Relaxed structures from a DFT study of an adlayer of BH on Co(0001)

They can include metastable forms and reference structures, such as a clean host or a free molecule. Learned potentials proposed many of the starting structures, and made any amorphous part.

A slab (BCo64H, net moment 102.7 μB), relaxed in rev-vdW-DF2 with the first 32 atoms held:
66
Lattice="9.913 0 0 -4.9565 8.5849 0 0 0 22.5" pbc="T T F"
Co 0 1.431 6
Co 2.478 1.431 6
Co 4.957 1.431 6
Co 7.435 1.431 6
Co -1.239 3.577 6
Co 1.239 3.577 6
Co 3.717 3.577 6
Co 6.196 3.577 6
Co -2.478 5.723 6
Co 0 5.723 6
Co 2.478 5.723 6
Co 4.957 5.723 6
Co -3.717 7.87 6
Co -1.239 7.87 6
Co 1.239 7.87 6
Co 3.717 7.87 6
Co 1.239 0.715 8.001
Co 3.717 0.715 8.001
Co 6.196 0.715 8.001
Co 8.674 0.715 8.001
Co 0 2.862 8.001
Co 2.478 2.862 8.001
Co 4.957 2.862 8.001
Co 7.435 2.862 8.001
Co -1.239 5.008 8.001
Co 1.239 5.008 8.001
Co 3.717 5.008 8.001
Co 6.196 5.008 8.001
Co -2.478 7.154 8.001
Co 0 7.154 8.001
Co 2.478 7.154 8.001
Co 4.957 7.154 8.001
Co 0.008 1.436 10.03
Co 2.485 1.428 10.038
Co 4.961 1.437 10.029
Co -1.223 3.57 10.028
Co 1.247 3.574 10.049
Co 3.723 3.574 10.05
Co 6.193 3.57 10.03
Co -2.471 5.717 10.038
Co 0.007 5.719 10.039
Co 2.485 5.718 10.049
Co 4.963 5.719 10.038
Co -3.712 7.867 10.038
Co -1.23 7.867 10.038
Co 1.253 7.859 10.028
Co 3.717 7.86 10.03
Co 7.441 1.427 10.056
Co 1.238 0.713 11.976
Co 3.728 0.713 11.976
Co 6.171 0.692 12.009
Co 8.705 0.698 12.008
Co 0.002 2.857 11.991
Co 2.484 2.853 11.985
Co 4.967 2.856 11.992
Co 7.443 2.895 12.008
Co -1.236 5 11.975
Co 1.239 5.008 11.985
Co 3.728 5.008 11.985
Co 6.203 5 11.976
Co -2.473 7.151 11.977
Co 0.008 7.156 11.975
Co 2.483 7.155 11.991
Co 4.958 7.157 11.976
B 7.434 1.431 13.352
H 7.434 1.434 14.556

A slab (BCo64H, net moment 102.7 μB), relaxed in rev-vdW-DF2 with the first 32 atoms held:
66
Lattice="9.913 0 0 -4.9565 8.5849 0 0 0 22.5" pbc="T T F"
Co 0 1.431 6
Co 2.478 1.431 6
Co 4.957 1.431 6
Co 7.435 1.431 6
Co -1.239 3.577 6
Co 1.239 3.577 6
Co 3.717 3.577 6
Co 6.196 3.577 6
Co -2.478 5.723 6
Co 0 5.723 6
Co 2.478 5.723 6
Co 4.957 5.723 6
Co -3.717 7.87 6
Co -1.239 7.87 6
Co 1.239 7.87 6
Co 3.717 7.87 6
Co 1.239 0.715 8.001
Co 3.717 0.715 8.001
Co 6.196 0.715 8.001
Co 8.674 0.715 8.001
Co 0 2.862 8.001
Co 2.478 2.862 8.001
Co 4.957 2.862 8.001
Co 7.435 2.862 8.001
Co -1.239 5.008 8.001
Co 1.239 5.008 8.001
Co 3.717 5.008 8.001
Co 6.196 5.008 8.001
Co -2.478 7.154 8.001
Co 0 7.154 8.001
Co 2.478 7.154 8.001
Co 4.957 7.154 8.001
Co 0 1.421 10.03
Co 2.483 1.427 10.038
Co 4.966 1.428 10.039
Co 7.449 1.42 10.029
Co 1.248 3.582 10.03
Co 3.724 3.574 10.039
Co 6.2 3.583 10.03
Co -2.481 5.716 10.03
Co 0.016 5.716 10.029
Co 2.487 5.72 10.049
Co -3.711 7.865 10.039
Co -1.232 7.862 10.039
Co 1.246 7.865 10.039
Co 3.724 7.863 10.049
Co -1.233 3.573 10.056
Co 4.962 5.72 10.051
Co 1.241 0.718 11.976
Co 3.722 0.712 11.977
Co 6.203 0.716 11.975
Co 8.679 0.716 11.992
Co 0.031 2.843 12.008
Co 7.41 2.837 12.008
Co 2.477 2.858 11.976
Co 4.967 2.859 11.977
Co -1.231 5.04 12.008
Co 1.241 5.003 11.992
Co 3.723 4.999 11.986
Co 6.206 5.002 11.993
Co -2.471 7.146 11.977
Co 0.003 7.146 11.976
Co 2.478 7.154 11.985
Co 4.967 7.153 11.986
B -1.242 3.577 13.352
H -1.245 3.577 14.556

A slab (BCo64H, net moment 103 μB), relaxed in rev-vdW-DF2 with the first 32 atoms held:
66
Lattice="9.913 0 0 -4.9565 8.5849 0 0 0 22.5" pbc="T T F"
Co 0 1.431 6
Co 2.478 1.431 6
Co 4.957 1.431 6
Co 7.435 1.431 6
Co -1.239 3.577 6
Co 1.239 3.577 6
Co 3.717 3.577 6
Co 6.196 3.577 6
Co -2.478 5.723 6
Co 0 5.723 6
Co 2.478 5.723 6
Co 4.957 5.723 6
Co -3.717 7.87 6
Co -1.239 7.87 6
Co 1.239 7.87 6
Co 3.717 7.87 6
Co 1.239 0.715 8.001
Co 3.717 0.715 8.001
Co 6.196 0.715 8.001
Co 8.674 0.715 8.001
Co 0 2.862 8.001
Co 2.478 2.862 8.001
Co 4.957 2.862 8.001
Co 7.435 2.862 8.001
Co -1.239 5.008 8.001
Co 1.239 5.008 8.001
Co 3.717 5.008 8.001
Co 6.196 5.008 8.001
Co -2.478 7.154 8.001
Co 0 7.154 8.001
Co 2.478 7.154 8.001
Co 4.957 7.154 8.001
Co 0.008 1.425 10.036
Co 2.484 1.425 10.037
Co 4.963 1.428 10.047
Co 7.439 1.428 10.05
Co -1.228 3.576 10.025
Co 1.246 3.573 10.044
Co 3.718 3.576 10.025
Co 6.201 3.573 10.047
Co -2.472 5.721 10.036
Co 0.006 5.72 10.043
Co 2.485 5.72 10.044
Co 4.964 5.721 10.037
Co -3.711 7.866 10.039
Co -1.234 7.866 10.036
Co 1.246 7.861 10.025
Co 3.726 7.865 10.036
Co 1.241 0.716 11.975
Co 3.723 0.716 11.988
Co 6.194 0.708 12.024
Co 8.672 0.717 11.989
Co -0.006 2.858 11.978
Co 2.491 2.858 11.978
Co 4.959 2.86 12.026
Co 7.441 2.866 12.024
Co -1.242 4.999 11.977
Co 1.243 5.005 11.985
Co 3.727 4.999 11.978
Co 6.198 5.002 11.988
Co -2.474 7.152 11.976
Co 0.006 7.161 11.977
Co 2.478 7.162 11.978
Co 4.957 7.152 11.975
B 6.205 2.141 13.414
H 6.203 2.142 14.616

A slab (BCo64H, net moment 103 μB), relaxed in rev-vdW-DF2 with the first 32 atoms held:
66
Lattice="9.913 0 0 -4.9565 8.5849 0 0 0 22.5" pbc="T T F"
Co 0 1.431 6
Co 2.478 1.431 6
Co 4.957 1.431 6
Co 7.435 1.431 6
Co -1.239 3.577 6
Co 1.239 3.577 6
Co 3.717 3.577 6
Co 6.196 3.577 6
Co -2.478 5.723 6
Co 0 5.723 6
Co 2.478 5.723 6
Co 4.957 5.723 6
Co -3.717 7.87 6
Co -1.239 7.87 6
Co 1.239 7.87 6
Co 3.717 7.87 6
Co 1.239 0.715 8.001
Co 3.717 0.715 8.001
Co 6.196 0.715 8.001
Co 8.674 0.715 8.001
Co 0 2.862 8.001
Co 2.478 2.862 8.001
Co 4.957 2.862 8.001
Co 7.435 2.862 8.001
Co -1.239 5.008 8.001
Co 1.239 5.008 8.001
Co 3.717 5.008 8.001
Co 6.196 5.008 8.001
Co -2.478 7.154 8.001
Co 0 7.154 8.001
Co 2.478 7.154 8.001
Co 4.957 7.154 8.001
Co 0.009 1.427 10.037
Co 2.485 1.427 10.04
Co 4.961 1.427 10.037
Co 7.442 1.421 10.025
Co -1.234 3.574 10.048
Co 1.247 3.571 10.037
Co 3.723 3.571 10.036
Co 6.202 3.575 10.047
Co -2.473 5.719 10.047
Co 0.012 5.722 10.025
Co 2.485 5.719 10.044
Co 4.958 5.722 10.025
Co -3.709 7.868 10.037
Co -1.233 7.867 10.037
Co 1.246 7.866 10.043
Co 3.724 7.866 10.044
Co 1.242 0.712 11.975
Co 3.723 0.712 11.976
Co 6.203 0.722 11.977
Co 8.675 0.722 11.978
Co -0.001 2.862 11.989
Co 2.482 2.861 11.975
Co 4.964 2.861 11.989
Co 7.436 2.854 12.023
Co -1.232 5.01 12.023
Co 1.234 5.004 11.978
Co 3.732 5.003 11.978
Co 6.198 5.006 12.026
Co -2.474 7.148 11.989
Co -0.001 7.145 11.977
Co 4.968 7.144 11.978
Co 2.484 7.151 11.985
B -2.47 4.288 13.414
H -2.46 4.282 14.616

A slab (B4Co64H4, net moment 101 μB), relaxed in rev-vdW-DF2 with the first 32 atoms held:
72
Lattice="9.913 0 0 -4.9565 8.5849 0 0 0 22.5" pbc="T T F"
Co 0 1.431 6
Co 2.478 1.431 6
Co 4.957 1.431 6
Co 7.435 1.431 6
Co -1.239 3.577 6
Co 1.239 3.577 6
Co 3.717 3.577 6
Co 6.196 3.577 6
Co -2.478 5.723 6
Co 0 5.723 6
Co 2.478 5.723 6
Co 4.957 5.723 6
Co -3.717 7.87 6
Co -1.239 7.87 6
Co 1.239 7.87 6
Co 3.717 7.87 6
Co 1.239 0.715 8.001
Co 3.717 0.715 8.001
Co 6.196 0.715 8.001
Co 8.674 0.715 8.001
Co 0 2.862 8.001
Co 2.478 2.862 8.001
Co 4.957 2.862 8.001
Co 7.435 2.862 8.001
Co -1.239 5.008 8.001
Co 1.239 5.008 8.001
Co 3.717 5.008 8.001
Co 6.196 5.008 8.001
Co -2.478 7.154 8.001
Co 0 7.154 8.001
Co 2.478 7.154 8.001
Co 4.957 7.154 8.001
Co 0.012 1.424 10.047
Co 4.954 1.423 10.046
Co 7.439 1.43 10.037
Co -1.236 3.574 10.037
Co 1.236 3.566 10.019
Co 3.729 3.566 10.019
Co 6.2 3.575 10.037
Co -2.473 5.73 10.046
Co -0.006 5.718 10.019
Co 2.483 5.72 10.007
Co 4.972 5.719 10.019
Co 1.241 7.877 10.018
Co 3.725 7.878 10.019
Co 2.482 1.423 10.051
Co -3.709 7.869 10.051
Co -1.238 7.869 10.052
Co 1.239 5.005 11.931
Co 3.723 5.005 11.929
Co 2.481 7.156 11.931
Co 6.212 0.723 11.969
Co 8.663 0.725 11.969
Co -0.013 2.866 11.969
Co 4.975 2.867 11.97
Co 7.436 2.861 11.971
Co 2.481 2.974 11.994
Co -1.238 4.99 11.969
Co 6.2 4.99 11.97
Co 0.099 7.097 11.994
Co 4.86 7.096 11.993
Co 1.195 0.741 12.083
Co 3.769 0.742 12.082
Co -2.475 7.096 12.082
B 2.478 1.665 13.322
B -3.92 7.752 13.322
B -1.035 7.751 13.32
B 2.478 0 13.787
H 2.475 2.833 13.8
H -0.017 7.164 13.79
H 4.979 7.17 13.8
H 2.469 0.005 15.008

A slab (B4Co64H4, net moment 101.7 μB), relaxed in rev-vdW-DF2 with the first 32 atoms held:
72
Lattice="9.913 0 0 -4.9565 8.5849 0 0 0 22.5" pbc="T T F"
Co 0 1.431 6
Co 2.478 1.431 6
Co 4.957 1.431 6
Co 7.435 1.431 6
Co -1.239 3.577 6
Co 1.239 3.577 6
Co 3.717 3.577 6
Co 6.196 3.577 6
Co -2.478 5.723 6
Co 0 5.723 6
Co 2.478 5.723 6
Co 4.957 5.723 6
Co -3.717 7.87 6
Co -1.239 7.87 6
Co 1.239 7.87 6
Co 3.717 7.87 6
Co 1.239 0.715 8.001
Co 3.717 0.715 8.001
Co 6.196 0.715 8.001
Co 8.674 0.715 8.001
Co 0 2.862 8.001
Co 2.478 2.862 8.001
Co 4.957 2.862 8.001
Co 7.435 2.862 8.001
Co -1.239 5.008 8.001
Co 1.239 5.008 8.001
Co 3.717 5.008 8.001
Co 6.196 5.008 8.001
Co -2.478 7.154 8.001
Co 0 7.154 8.001
Co 2.478 7.154 8.001
Co 4.957 7.154 8.001
Co 2.485 1.422 10.012
Co 4.962 1.423 10.019
Co 7.44 1.427 10.039
Co 1.244 3.562 10.022
Co 3.718 3.577 10.026
Co -0.011 5.732 9.999
Co 2.48 5.732 10.007
Co 4.983 5.724 10.026
Co -3.715 7.871 10.037
Co -1.237 7.869 10.041
Co 0.005 1.436 10.059
Co -1.224 3.57 10.053
Co 6.198 3.579 10.064
Co -2.482 5.715 10.051
Co 1.248 7.863 10.054
Co 3.714 7.861 10.053
Co 1.178 5.013 11.932
Co 1.248 0.715 11.971
Co 3.724 0.72 11.971
Co 6.192 0.725 11.972
Co 8.678 0.716 11.978
Co 2.485 2.81 12.009
Co 4.934 2.841 12.012
Co 7.446 2.844 11.982
Co -1.229 5.011 11.965
Co 3.744 5.051 11.978
Co -2.474 7.163 11.972
Co -0.01 7.154 11.97
Co 4.965 7.175 11.971
Co 0.023 2.872 12.058
Co 6.232 5.01 12.069
Co 2.467 7.147 12.052
B 4.921 4.311 13.458
B 2.35 5.457 13.475
B 1.577 3.842 13.594
B 3.278 3.927 13.553
H 5.888 4.881 13.987
H 2.394 6.396 14.252
H 0.812 3.434 14.439
H 4.21 3.796 14.508

A slab (B4Co64H4, net moment 100.6 μB), relaxed in rev-vdW-DF2 with the first 32 atoms held:
72
Lattice="9.913 0 0 -4.9565 8.5849 0 0 0 22.5" pbc="T T F"
Co 0 1.431 6
Co 2.478 1.431 6
Co 4.957 1.431 6
Co 7.435 1.431 6
Co -1.239 3.577 6
Co 1.239 3.577 6
Co 3.717 3.577 6
Co 6.196 3.577 6
Co -2.478 5.723 6
Co 0 5.723 6
Co 2.478 5.723 6
Co 4.957 5.723 6
Co -3.717 7.87 6
Co -1.239 7.87 6
Co 1.239 7.87 6
Co 3.717 7.87 6
Co 1.239 0.715 8.001
Co 3.717 0.715 8.001
Co 6.196 0.715 8.001
Co 8.674 0.715 8.001
Co 0 2.862 8.001
Co 2.478 2.862 8.001
Co 4.957 2.862 8.001
Co 7.435 2.862 8.001
Co -1.239 5.008 8.001
Co 1.239 5.008 8.001
Co 3.717 5.008 8.001
Co 6.196 5.008 8.001
Co -2.478 7.154 8.001
Co 0 7.154 8.001
Co 2.478 7.154 8.001
Co 4.957 7.154 8.001
Co 0.005 1.435 10.038
Co 2.49 1.417 10.013
Co 4.952 1.429 10.035
Co 7.442 1.429 10.03
Co -1.224 3.578 10.038
Co 1.25 3.573 10.003
Co 6.212 3.587 10.021
Co -2.486 5.724 10.044
Co -0.011 5.737 10.019
Co 2.487 5.715 10.046
Co -3.706 7.867 10.018
Co 1.234 7.868 10.021
Co 3.737 7.868 10.02
Co 3.73 3.591 10.052
Co 4.934 5.701 10.075
Co -1.229 7.869 10.062
Co 1.244 0.704 11.954
Co 3.728 0.725 11.995
Co 6.202 0.723 11.958
Co 8.685 0.707 11.986
Co 2.474 2.816 11.969
Co 0.023 2.86 11.995
Co 5.008 2.866 11.99
Co 7.455 2.856 11.959
Co -1.251 5.005 11.969
Co 1.174 4.994 11.961
Co 6.18 5.002 11.996
Co 0.029 7.146 12.005
Co 4.987 7.131 11.994
Co -2.47 7.154 11.978
Co 2.479 7.208 11.967
Co 3.644 5.022 12.37
B 3.741 3.282 13.464
B 2.109 4.078 13.525
B 2.059 5.955 13.498
B 3.72 6.732 13.494
H 4.219 2.922 14.511
H 1.749 3.811 14.646
H 1.686 6.246 14.61
H 4.137 7.069 14.572

A slab (B4Co64H4, net moment 100.6 μB), relaxed in rev-vdW-DF2 with the first 32 atoms held:
72
Lattice="9.913 0 0 -4.9565 8.5849 0 0 0 22.5" pbc="T T F"
Co 0 1.431 6
Co 2.478 1.431 6
Co 4.957 1.431 6
Co 7.435 1.431 6
Co -1.239 3.577 6
Co 1.239 3.577 6
Co 3.717 3.577 6
Co 6.196 3.577 6
Co -2.478 5.723 6
Co 0 5.723 6
Co 2.478 5.723 6
Co 4.957 5.723 6
Co -3.717 7.87 6
Co -1.239 7.87 6
Co 1.239 7.87 6
Co 3.717 7.87 6
Co 1.239 0.715 8.001
Co 3.717 0.715 8.001
Co 6.196 0.715 8.001
Co 8.674 0.715 8.001
Co 0 2.862 8.001
Co 2.478 2.862 8.001
Co 4.957 2.862 8.001
Co 7.435 2.862 8.001
Co -1.239 5.008 8.001
Co 1.239 5.008 8.001
Co 3.717 5.008 8.001
Co 6.196 5.008 8.001
Co -2.478 7.154 8.001
Co 0 7.154 8.001
Co 2.478 7.154 8.001
Co 4.957 7.154 8.001
Co 2.48 1.404 9.99
Co 7.438 1.429 10.046
Co 1.229 3.568 10.001
Co 3.732 3.578 10.012
Co 6.189 3.566 10.048
Co -2.483 5.726 10.03
Co -0.02 5.732 9.992
Co 2.49 5.73 10.012
Co 4.962 5.723 10.041
Co -3.715 7.859 10.028
Co -1.235 7.869 10.048
Co 3.707 7.864 10.049
Co 0.002 1.442 10.062
Co 4.957 1.435 10.058
Co -1.226 3.568 10.061
Co 1.245 7.862 10.059
Co 2.518 2.805 11.905
Co 1.214 5.07 11.904
Co 1.249 0.701 11.959
Co 3.716 0.71 11.976
Co 6.205 0.718 11.984
Co 8.681 0.713 11.982
Co 4.949 2.866 12.05
Co 7.437 2.865 11.983
Co -1.246 5.02 11.961
Co 6.224 4.998 12.009
Co -2.481 7.151 11.981
Co -0.005 7.152 11.977
Co 4.965 7.182 12.009
Co 0.033 2.881 12.104
Co 3.711 4.999 12.065
Co 2.479 7.142 12.052
B 1.505 3.734 13.378
B 4.913 5.697 13.396
B 3.245 3.688 13.595
B 2.343 5.258 13.596
H 0.506 3.153 13.897
H 3.912 3.253 14.502
H 2.31 6.05 14.506
H 5.121 5.819 14.572

A slab (B6Co64H6, net moment 98.2 μB), relaxed in rev-vdW-DF2 with the first 32 atoms held:
76
Lattice="9.913 0 0 -4.9565 8.5849 0 0 0 22.5" pbc="T T F"
Co 0 1.431 6
Co 2.478 1.431 6
Co 4.957 1.431 6
Co 7.435 1.431 6
Co -1.239 3.577 6
Co 1.239 3.577 6
Co 3.717 3.577 6
Co 6.196 3.577 6
Co -2.478 5.723 6
Co 0 5.723 6
Co 2.478 5.723 6
Co 4.957 5.723 6
Co -3.717 7.87 6
Co -1.239 7.87 6
Co 1.239 7.87 6
Co 3.717 7.87 6
Co 1.239 0.715 8.001
Co 3.717 0.715 8.001
Co 6.196 0.715 8.001
Co 8.674 0.715 8.001
Co 0 2.862 8.001
Co 2.478 2.862 8.001
Co 4.957 2.862 8.001
Co 7.435 2.862 8.001
Co -1.239 5.008 8.001
Co 1.239 5.008 8.001
Co 3.717 5.008 8.001
Co 6.196 5.008 8.001
Co -2.478 7.154 8.001
Co 0 7.154 8.001
Co 2.478 7.154 8.001
Co 4.957 7.154 8.001
Co 0.002 1.429 10.038
Co 2.488 1.421 10.021
Co 4.953 1.419 10.021
Co 7.441 1.43 10.04
Co -1.236 3.572 10.04
Co 1.241 3.574 10.004
Co 6.2 3.574 10.006
Co -2.47 5.731 10.021
Co 0 5.731 10.021
Co 2.499 5.711 10.048
Co -3.705 7.865 10.021
Co 1.232 7.865 10.021
Co 3.72 7.868 10.004
Co 3.722 3.596 10.051
Co 4.942 5.709 10.051
Co -1.236 7.867 10.08
Co 1.242 0.713 11.952
Co 3.721 0.738 12.007
Co 6.2 0.713 11.951
Co 8.678 0.707 11.992
Co 2.469 2.844 11.972
Co 4.975 2.842 11.972
Co 0.009 2.862 11.993
Co 7.434 2.862 11.993
Co -1.235 5.005 11.951
Co 1.222 4.998 11.968
Co 6.221 5 11.971
Co -2.496 7.139 12.007
Co 0.023 7.14 12.009
Co 2.478 7.173 11.969
Co 4.966 7.171 11.972
Co 3.72 5.005 12.714
B 3.722 3.075 13.547
B 2.047 5.972 13.54
B 5.393 5.969 13.546
B 2.059 4.049 13.561
B 5.38 4.047 13.558
B 3.719 6.922 13.561
H 3.722 2.537 14.624
H 1.594 3.78 14.637
H 5.851 3.775 14.631
H 1.575 6.244 14.614
H 5.858 6.237 14.624
H 3.718 7.46 14.637

A slab (B6Co64H6, net moment 96.4 μB), relaxed in rev-vdW-DF2 with the first 32 atoms held:
76
Lattice="9.913 0 0 -4.9565 8.5849 0 0 0 22.5" pbc="T T F"
Co 0 1.431 6
Co 2.478 1.431 6
Co 4.957 1.431 6
Co 7.435 1.431 6
Co -1.239 3.577 6
Co 1.239 3.577 6
Co 3.717 3.577 6
Co 6.196 3.577 6
Co -2.478 5.723 6
Co 0 5.723 6
Co 2.478 5.723 6
Co 4.957 5.723 6
Co -3.717 7.87 6
Co -1.239 7.87 6
Co 1.239 7.87 6
Co 3.717 7.87 6
Co 1.239 0.715 8.001
Co 3.717 0.715 8.001
Co 6.196 0.715 8.001
Co 8.674 0.715 8.001
Co 0 2.862 8.001
Co 2.478 2.862 8.001
Co 4.957 2.862 8.001
Co 7.435 2.862 8.001
Co -1.239 5.008 8.001
Co 1.239 5.008 8.001
Co 3.717 5.008 8.001
Co 6.196 5.008 8.001
Co -2.478 7.154 8.001
Co 0 7.154 8.001
Co 2.478 7.154 8.001
Co 4.957 7.154 8.001
Co 0.012 1.43 9.987
Co 2.479 1.437 10.024
Co 4.945 1.431 9.989
Co 7.435 1.45 10.017
Co -1.246 3.586 10.026
Co 1.244 3.581 10.019
Co 3.715 3.581 10.019
Co 6.206 3.585 10.025
Co -0.008 5.717 10.049
Co 2.479 5.715 10.042
Co 4.966 5.716 10.046
Co -3.71 7.863 10.024
Co -1.242 7.863 10.024
Co 1.24 7.859 10.021
Co 3.721 7.858 10.02
Co -2.478 5.725 10.061
Co 1.227 0.709 12.025
Co 3.732 0.708 12.025
Co 6.204 0.71 11.992
Co 8.671 0.71 11.991
Co -0.016 2.854 11.988
Co 4.977 2.856 11.987
Co 7.437 2.863 12.004
Co -1.235 5.002 11.988
Co 1.239 5.03 12.012
Co 3.721 5.029 12.013
Co 6.194 5.002 11.985
Co -2.475 7.177 11.984
Co 0.001 7.164 11.974
Co 2.481 7.17 12.009
Co 4.96 7.162 11.97
Co 2.48 2.864 12.095
B 7.438 0.263 13.428
B -0.122 1.484 13.426
B 5.076 1.482 13.426
B 1.141 3.443 13.434
B 3.812 3.439 13.436
B 2.477 1.386 13.456
H 7.44 0.093 14.615
H 2.476 1.252 14.648
H -0.126 1.425 14.625
H 5.08 1.424 14.625
H 1.11 3.742 14.596
H 3.845 3.743 14.597

A slab (B6Co64H6, net moment 99.8 μB), relaxed in rev-vdW-DF2 with the first 32 atoms held:
76
Lattice="9.913 0 0 -4.9565 8.5849 0 0 0 22.5" pbc="T T F"
Co 0 1.431 6
Co 2.478 1.431 6
Co 4.957 1.431 6
Co 7.435 1.431 6
Co -1.239 3.577 6
Co 1.239 3.577 6
Co 3.717 3.577 6
Co 6.196 3.577 6
Co -2.478 5.723 6
Co 0 5.723 6
Co 2.478 5.723 6
Co 4.957 5.723 6
Co -3.717 7.87 6
Co -1.239 7.87 6
Co 1.239 7.87 6
Co 3.717 7.87 6
Co 1.239 0.715 8.001
Co 3.717 0.715 8.001
Co 6.196 0.715 8.001
Co 8.674 0.715 8.001
Co 0 2.862 8.001
Co 2.478 2.862 8.001
Co 4.957 2.862 8.001
Co 7.435 2.862 8.001
Co -1.239 5.008 8.001
Co 1.239 5.008 8.001
Co 3.717 5.008 8.001
Co 6.196 5.008 8.001
Co -2.478 7.154 8.001
Co 0 7.154 8.001
Co 2.478 7.154 8.001
Co 4.957 7.154 8.001
Co -0.013 1.437 9.993
Co 2.492 1.44 10.013
Co 4.968 1.428 9.984
Co 7.434 1.429 10.038
Co -1.238 3.585 10.045
Co 1.252 3.57 10.044
Co 6.208 3.569 10.041
Co -2.471 5.706 10.012
Co 2.478 5.724 10.035
Co -3.723 7.858 10.008
Co -1.244 7.867 10.027
Co 1.243 7.87 10.02
Co 3.727 7.865 10.042
Co 3.712 3.589 10.062
Co -0.001 5.728 10.056
Co 4.947 5.721 10.062
Co 1.206 0.751 11.925
Co 3.766 0.738 11.978
Co 6.191 0.699 11.957
Co 8.685 0.703 11.955
Co 0.02 2.849 11.951
Co 4.931 2.808 11.974
Co 7.496 2.817 12.027
Co -1.207 4.995 12.022
Co 1.242 5.004 11.967
Co 3.676 5.033 12.049
Co 6.2 5.024 11.996
Co -2.499 7.099 12.002
Co 0 7.179 12.018
Co 2.464 7.166 11.959
Co 4.971 7.179 12.036
Co 2.469 2.821 12.056
B 6.253 3.476 13.381
B 4.87 4.284 13.418
B -1.264 6.481 13.507
B -3.528 8.133 13.498
B -1.73 8.111 13.537
B 2.431 1.035 13.556
H 7.281 2.919 13.841
H 3.892 4.878 13.913
H -1.262 5.465 14.178
H -4.274 7.662 14.332
H 2.415 1.93 14.375
H -1.136 7.442 14.502

A slab (B8Co64H8, net moment 94.2 μB), relaxed in rev-vdW-DF2 with the first 32 atoms held:
80
Lattice="9.913 0 0 -4.9565 8.5849 0 0 0 22.5" pbc="T T F"
Co 0 1.431 6
Co 2.478 1.431 6
Co 4.957 1.431 6
Co 7.435 1.431 6
Co -1.239 3.577 6
Co 1.239 3.577 6
Co 3.717 3.577 6
Co 6.196 3.577 6
Co -2.478 5.723 6
Co 0 5.723 6
Co 2.478 5.723 6
Co 4.957 5.723 6
Co -3.717 7.87 6
Co -1.239 7.87 6
Co 1.239 7.87 6
Co 3.717 7.87 6
Co 1.239 0.715 8.001
Co 3.717 0.715 8.001
Co 6.196 0.715 8.001
Co 8.674 0.715 8.001
Co 0 2.862 8.001
Co 2.478 2.862 8.001
Co 4.957 2.862 8.001
Co 7.435 2.862 8.001
Co -1.239 5.008 8.001
Co 1.239 5.008 8.001
Co 3.717 5.008 8.001
Co 6.196 5.008 8.001
Co -2.478 7.154 8.001
Co 0 7.154 8.001
Co 2.478 7.154 8.001
Co 4.957 7.154 8.001
Co 0.008 1.424 10.037
Co 2.47 1.42 10.003
Co 4.963 1.425 10.006
Co 7.428 1.431 10.042
Co -1.248 3.57 10.024
Co 1.236 3.573 9.997
Co 3.715 3.592 10.012
Co 6.206 3.585 10.017
Co -2.47 5.719 10.025
Co -0.007 5.739 9.998
Co 2.496 5.717 10.012
Co 4.958 5.716 10.029
Co -3.71 7.869 10.023
Co -1.239 7.859 10.029
Co 1.226 7.882 10.022
Co 3.714 7.88 9.986
Co 1.243 0.71 11.988
Co 3.719 0.742 12.004
Co 6.203 0.718 11.987
Co 8.68 0.729 11.992
Co 2.508 2.838 11.992
Co 4.937 2.846 11.98
Co 7.45 2.846 12.008
Co 0.017 2.851 11.994
Co -1.167 4.959 11.971
Co 1.244 5.022 11.986
Co 3.722 5.006 12.028
Co 0.049 7.138 12.049
Co 2.463 7.15 11.98
Co 4.953 7.161 11.972
Co 6.198 5.016 12.097
Co -2.479 7.152 12.097
B 3.757 2.196 13.437
B 5.982 3.562 13.424
B 1.452 3.702 13.396
B -2.356 5.655 13.436
B 1.514 6.29 13.45
B 3.678 7.711 13.386
B -1.248 7.986 13.428
B 5.989 6.553 13.498
H -1.815 5.339 14.463
H 3.739 2.18 14.636
H 6.165 3.425 14.604
H 1.295 3.585 14.582
H 1.445 6.325 14.647
H -1.111 7.972 14.622
H 3.658 7.952 14.562
H 5.806 6.667 14.684

A slab (B8Co64H8, net moment 96.4 μB), relaxed in rev-vdW-DF2 with the first 32 atoms held:
80
Lattice="9.913 0 0 -4.9565 8.5849 0 0 0 22.5" pbc="T T F"
Co 0 1.431 6
Co 2.478 1.431 6
Co 4.957 1.431 6
Co 7.435 1.431 6
Co -1.239 3.577 6
Co 1.239 3.577 6
Co 3.717 3.577 6
Co 6.196 3.577 6
Co -2.478 5.723 6
Co 0 5.723 6
Co 2.478 5.723 6
Co 4.957 5.723 6
Co -3.717 7.87 6
Co -1.239 7.87 6
Co 1.239 7.87 6
Co 3.717 7.87 6
Co 1.239 0.715 8.001
Co 3.717 0.715 8.001
Co 6.196 0.715 8.001
Co 8.674 0.715 8.001
Co 0 2.862 8.001
Co 2.478 2.862 8.001
Co 4.957 2.862 8.001
Co 7.435 2.862 8.001
Co -1.239 5.008 8.001
Co 1.239 5.008 8.001
Co 3.717 5.008 8.001
Co 6.196 5.008 8.001
Co -2.478 7.154 8.001
Co 0 7.154 8.001
Co 2.478 7.154 8.001
Co 4.957 7.154 8.001
Co 0.015 1.433 10.005
Co 2.465 1.431 10.008
Co 4.99 1.433 10.036
Co 7.415 1.427 10
Co -1.232 3.581 10.028
Co 1.249 3.574 10.03
Co 3.712 3.584 10.023
Co 6.188 3.582 10.002
Co -2.464 5.714 10.043
Co -0.009 5.71 10.046
Co 2.466 5.715 10.021
Co 4.96 5.712 10.017
Co -1.233 7.845 10.002
Co 3.713 7.838 9.975
Co -3.715 7.87 10.039
Co 1.237 7.894 10.069
Co 3.71 0.694 11.894
Co 8.698 0.658 11.88
Co 2.481 7.159 11.947
Co 4.958 7.156 11.945
Co 1.224 0.713 12.033
Co 7.421 2.891 11.996
Co -1.234 4.996 12.032
Co 1.24 5.035 11.994
Co 3.718 5.073 11.982
Co 6.199 5.064 11.984
Co -2.472 7.15 11.976
Co 0.007 7.139 12.007
Co 2.502 2.833 12.09
Co 0.012 2.855 12.059
Co 4.956 2.888 12.064
Co 6.189 0.694 12.303
B 7.787 1.509 13.42
B 1.242 3.526 13.428
B 6.217 3.589 13.399
B 4.554 0.033 13.47
B 3.807 1.842 13.471
B 3.723 3.635 13.452
B -0.391 1.486 13.558
B -1.286 3.054 13.636
H 6.847 0.884 14.003
H 0.328 1.025 14.417
H 3.719 4.307 14.45
H -1.269 3.798 14.58
H 1.252 3.789 14.598
H 6.198 3.816 14.576
H -0.325 8.1 14.552
H 3.804 1.759 14.682
